Relaxed structures from a DFT study of gaseous Zr(OiPr); name: isopropoxozirconium

They can include metastable forms and fragments. An ion may have rearranged or come apart. Learned potentials proposed many of the starting structures.

The neutral form of Zr(OiPr) (3 C, 7 H, 1 O and 1 Zr atoms, doublet), relaxed in ωB97X-D3(BJ):
12
pbc="F F F"
Zr 2.695 -1.606 1.095
C -0.144 1.204 0.633
C 0.299 0.114 -0.33
C -0.825 -0.843 -0.692
O 1.363 -0.62 0.256
H 0.695 1.855 0.886
H -0.934 1.81 0.182
H -0.529 0.757 1.553
H 0.699 0.572 -1.242
H -1.637 -0.303 -1.187
H -0.463 -1.622 -1.365
H -1.219 -1.317 0.211

The cation of Zr(OiPr) (3 C, 7 H, 1 O and 1 Zr atoms, charge +1, triplet), relaxed in ωB97X-D3(BJ):
12
pbc="F F F"
Zr 2.682 -1.615 1.044
C -0.146 1.186 0.673
C 0.281 0.133 -0.328
C -0.818 -0.831 -0.721
O 1.372 -0.641 0.265
H 0.69 1.83 0.95
H -0.924 1.81 0.228
H -0.556 0.719 1.571
H 0.725 0.597 -1.213
H -1.62 -0.279 -1.217
H -0.45 -1.59 -1.414
H -1.236 -1.319 0.162

The anion of Zr(OiPr) (3 C, 7 H, 1 O and 1 Zr atoms, charge -1, triplet), relaxed in ωB97X-D3(BJ):
12
pbc="F F F"
Zr 2.674 -1.738 1.131
C -0.133 1.198 0.646
C 0.319 0.119 -0.337
C -0.833 -0.816 -0.702
O 1.376 -0.604 0.195
H 0.708 1.848 0.897
H -0.94 1.807 0.223
H -0.487 0.728 1.568
H 0.659 0.619 -1.26
H -1.661 -0.264 -1.162
H -0.485 -1.582 -1.399
H -1.198 -1.317 0.2
